Relaxed structures from a DFT study of a C dangling bond (backed by three Si) near the interface of Al2O3 on 4H-SiC(0001)

They can include metastable forms and reference structures, such as a clean host or a free molecule. Learned potentials proposed many of the starting structures, and made any amorphous part.

A reaction's end (Al50C75H4O81Si75, charge +1, net moment 1 μB), relaxed in HSE06:
285
Lattice="11.0974 0 0 -0.4268 11.0892 0 0.2194 0.2714 24.2736" pbc="T T T"
C 8.178 0.781 0.125
C 10.327 3.072 0.213
C 7.306 3.726 0.213
C 4.284 4.428 0.182
C 6.485 6.644 0.225
C 8.682 8.892 0.242
C 5.584 9.616 0.191
C 0.059 0.06 0.278
C 5.178 1.507 0.321
C 3.417 7.51 0.304
C 0.495 8.191 0.33
C 2.597 10.478 0.275
C 2.219 2.328 0.367
C 1.294 5.232 0.391
C 9.46 5.934 0.524
Si 6.486 0.255 0.817
Si 8.606 2.509 0.795
Si 4.741 6.178 0.773
Si 6.89 8.386 0.801
Si 0.462 1.827 0.862
Si 5.606 3.256 0.855
Si 7.717 5.422 0.892
Si 3.924 9.203 0.919
Si 0.906 9.939 0.935
Si 9.001 10.665 0.859
Si 3.498 1.069 0.991
Si 2.644 4.038 1.008
Si 1.76 6.956 1.002
Si 9.889 7.664 0.963
Si 10.723 4.703 1.075
C 6.473 0.284 2.729
C 8.604 2.508 2.723
C 4.738 6.214 2.71
C 6.911 8.424 2.714
C 3.477 1.047 2.832
C 0.494 1.782 2.763
C 5.606 3.257 2.755
C 7.739 5.457 2.788
C 1.764 6.947 2.848
C 9.898 7.689 2.824
C 3.895 9.195 2.788
C 0.925 9.912 2.799
C 9.025 10.649 2.752
C 2.623 4.012 2.853
C 10.727 4.72 2.903
Si 1.763 0.553 3.431
Si 9.873 1.288 3.393
Si 6.897 2.016 3.371
Si 3.919 2.776 3.444
Si 8.999 4.217 3.438
Si 6.021 4.984 3.393
Si 8.166 7.19 3.405
Si 5.191 7.935 3.368
Si 2.202 8.684 3.445
Si 10.302 9.429 3.422
Si 7.319 10.149 3.383
Si 4.35 10.902 3.424
Si 0.92 3.487 3.469
Si 3.065 5.733 3.451
Si 0.06 6.456 3.485
C 1.765 0.546 5.311
C 9.876 1.29 5.29
C 6.889 2.019 5.274
C 3.909 2.767 5.321
C 0.919 3.495 5.34
C 9.012 4.233 5.319
C 6.027 4.987 5.287
C 3.055 5.727 5.328
C 0.06 6.46 5.348
C 8.167 7.2 5.293
C 5.183 7.938 5.273
C 2.196 8.679 5.322
C 10.304 9.425 5.304
C 7.315 10.151 5.277
C 4.332 10.897 5.305
Si 6.466 0.295 5.918
Si 3.477 1.039 5.934
Si 0.484 1.771 5.945
Si 8.586 2.51 5.93
Si 5.621 3.26 5.924
Si 7.736 5.476 5.926
Si 4.762 6.22 5.936
Si 9.871 7.7 5.937
Si 6.885 8.432 5.92
Si 3.909 9.171 5.934
Si 0.915 9.909 5.941
Si 9.017 10.654 5.921
Si 2.628 3.997 5.951
Si 10.724 4.728 5.952
Si 1.771 6.953 5.958
C 6.455 0.292 7.799
C 3.473 1.04 7.811
C 0.488 1.771 7.822
C 8.581 2.514 7.814
C 5.622 3.266 7.807
C 2.625 3.997 7.829
C 10.726 4.73 7.828
C 7.745 5.484 7.803
C 4.759 6.221 7.818
C 1.768 6.945 7.834
C 9.872 7.704 7.807
C 6.88 8.433 7.804
C 3.899 9.171 7.821
C 0.916 9.901 7.818
C 9.015 10.656 7.802
Si 8.148 0.786 8.441
Si 5.186 1.537 8.426
Si 10.291 2.997 8.44
Si 4.338 4.492 8.444
Si 9.448 5.983 8.446
Si 8.584 8.93 8.439
Si 10.73 11.129 8.438
Si 2.2 2.271 8.453
Si 7.323 3.775 8.456
Si 1.338 5.219 8.465
Si 6.47 6.707 8.457
Si 3.475 7.446 8.46
Si 0.482 8.174 8.455
Si 5.606 9.659 8.461
Si 2.619 10.41 8.456
C 8.122 0.781 10.334
C 5.183 1.551 10.295
C 10.277 2.984 10.316
C 4.337 4.487 10.334
C 9.464 6.001 10.314
C 6.474 6.702 10.337
C 0.489 8.162 10.345
C 8.577 8.938 10.313
C 10.733 11.115 10.316
C 2.204 2.279 10.359
C 7.331 3.798 10.368
C 1.334 5.202 10.366
C 3.462 7.441 10.353
C 5.59 9.653 10.363
C 2.616 10.425 10.357
Si 0.479 1.76 10.901
Si 8.561 2.502 10.896
Si 5.631 3.266 10.916
Si 2.633 4.003 10.946
Si 10.693 4.724 10.941
Si 4.772 6.219 10.944
Si 0.911 9.882 10.949
Si 9.002 10.656 10.902
Si 6.407 0.292 10.978
Si 3.496 1.067 10.96
Si 7.794 5.543 11.032
Si 1.758 6.918 10.965
Si 9.862 7.723 10.957
Si 6.879 8.421 10.992
Si 3.881 9.164 10.956
H 0.5 1.713 12.376
H 4.744 6.193 12.434
O 10.579 4.657 12.523
O 9.077 10.739 12.536
O 6.174 0.343 12.606
O 3.639 1.163 12.637
O 8.442 2.445 12.558
O 5.623 3.197 12.588
O 2.789 4.021 12.625
O 1.838 6.872 12.627
O 9.748 7.903 12.608
O 6.91 8.285 12.588
O 3.749 9.258 12.607
O 0.888 9.688 12.593
O 8.006 5.712 12.66
Al 4.038 2.924 13.548
Al 8.114 7.429 13.541
Al 4.24 10.831 13.464
Al 9.56 1.049 13.743
Al 6.909 2.372 13.747
Al 9.362 4.098 13.656
Al 2.008 8.49 13.662
Al 10.155 9.443 13.675
Al 2.549 5.425 13.924
O 10.325 2.616 14.143
O 10.466 11.12 14.411
O 7.952 1.038 14.595
O 5.143 1.976 14.642
O 7.741 3.777 14.582
O 8.689 8.912 14.6
O 2.706 10.136 14.596
O 3.929 4.404 14.725
O 2.865 7.088 14.723
O 0.469 8.779 14.762
O 2.013 1.66 14.902
Al 1.078 11.039 14.863
O 1.265 4.546 14.957
O 9.765 5.222 15.05
Al 0.703 2.796 15.061
O 5.124 10.488 15.133
O 7.629 6.826 15.231
Al 7.959 5.145 15.704
Al 6.663 11.196 15.758
Al 0.139 5.489 15.966
Al 3.8 9.624 16.057
Al 4.72 1.38 16.239
Al 8.135 8.39 16.195
Al 4.425 4.392 16.412
Al 2.826 7.166 16.476
O 0.96 6.895 16.617
Al 0.367 8.625 16.576
O 0.572 10.668 16.619
O 10.954 2.399 16.651
O 6.207 4.38 16.757
O 4.512 8.019 16.816
O 6.381 1.379 16.898
O 2.291 8.883 16.855
O 7.341 10.024 16.874
O 3.457 11.122 17.033
O 4.026 2.775 17.138
O 9.693 8.482 17.123
O 8.864 5.065 17.312
O 3.238 5.541 17.266
Al 0.23 0.94 17.548
O 0.326 4.717 17.632
Al 6.835 2.955 17.678
Al 10.023 3.577 17.748
O 7.275 7.458 17.702
Al 1.908 10.442 17.854
O 8.514 2.627 18.076
Al 5.616 7.799 18.184
Al 8.607 6.47 18.346
O 1.826 1.088 18.393
Al 1.857 5.178 18.4
O 9.65 11.248 18.545
Al 3.246 2.121 18.576
O 0.55 9.074 18.637
Al 7.079 10.354 18.64
Al 9.855 9.08 18.903
O 5.521 9.497 18.886
O 2.343 3.565 19.212
O 10.594 2.662 19.269
O 2.685 9.973 19.349
Al 9.134 1.482 19.392
O 6.145 3.468 19.352
O 9.764 7.264 19.408
O 4.568 1.195 19.495
O 5.346 6.482 19.515
O 7.345 0.834 19.552
O 8.156 9.346 19.562
O 1.672 6.442 19.679
Al 4.284 10.481 19.669
O 8.109 5.507 19.76
Al 1.762 8.416 19.817
Al 6.449 5.121 19.935
Al 0.975 2.883 20.143
Al 5.915 2.056 20.44
O 3.319 8.106 20.657
Al 9.372 6.304 20.911
O 10.14 9.719 20.948
Al 4.408 6.884 21.047
O 1.487 1.407 21.082
O 9.594 1.167 21.209
O 0.651 4.225 21.227
Al 8.414 9.216 21.338
Al 1.506 5.835 21.426
O 4.476 10.313 21.44
Al 11.133 0.308 21.492
O 1.322 9.114 21.526
O 4.425 2.562 21.614
O 3.411 5.469 21.607
O 10.971 6.878 21.709
O 8.21 7.439 21.655
O 7.197 2.357 21.79
O 6.417 5.159 21.779
O 5.659 7.878 21.905
O 9.206 4.763 22.047
Al 2.998 9.329 22.044
O 7.224 10.382 21.963
Al 2.994 1.461 22.13
Al 10.884 8.606 22.245
Al 8.237 0.962 22.387
Al 7.633 3.975 22.523
Al 5.719 9.609 22.503
Al 3.954 4.072 22.621
Al 6.859 6.795 22.569
Al 10.802 4.314 22.766
O 9.326 9.099 23.11
O 2.745 10.974 23.052
O -0.067 11.259 23.141
O 2.613 2.832 23.189
O 1.204 5.356 23.247
O 3.403 8.052 23.184
H 5.37 1.777 23.501
H 1.112 8.283 23.592
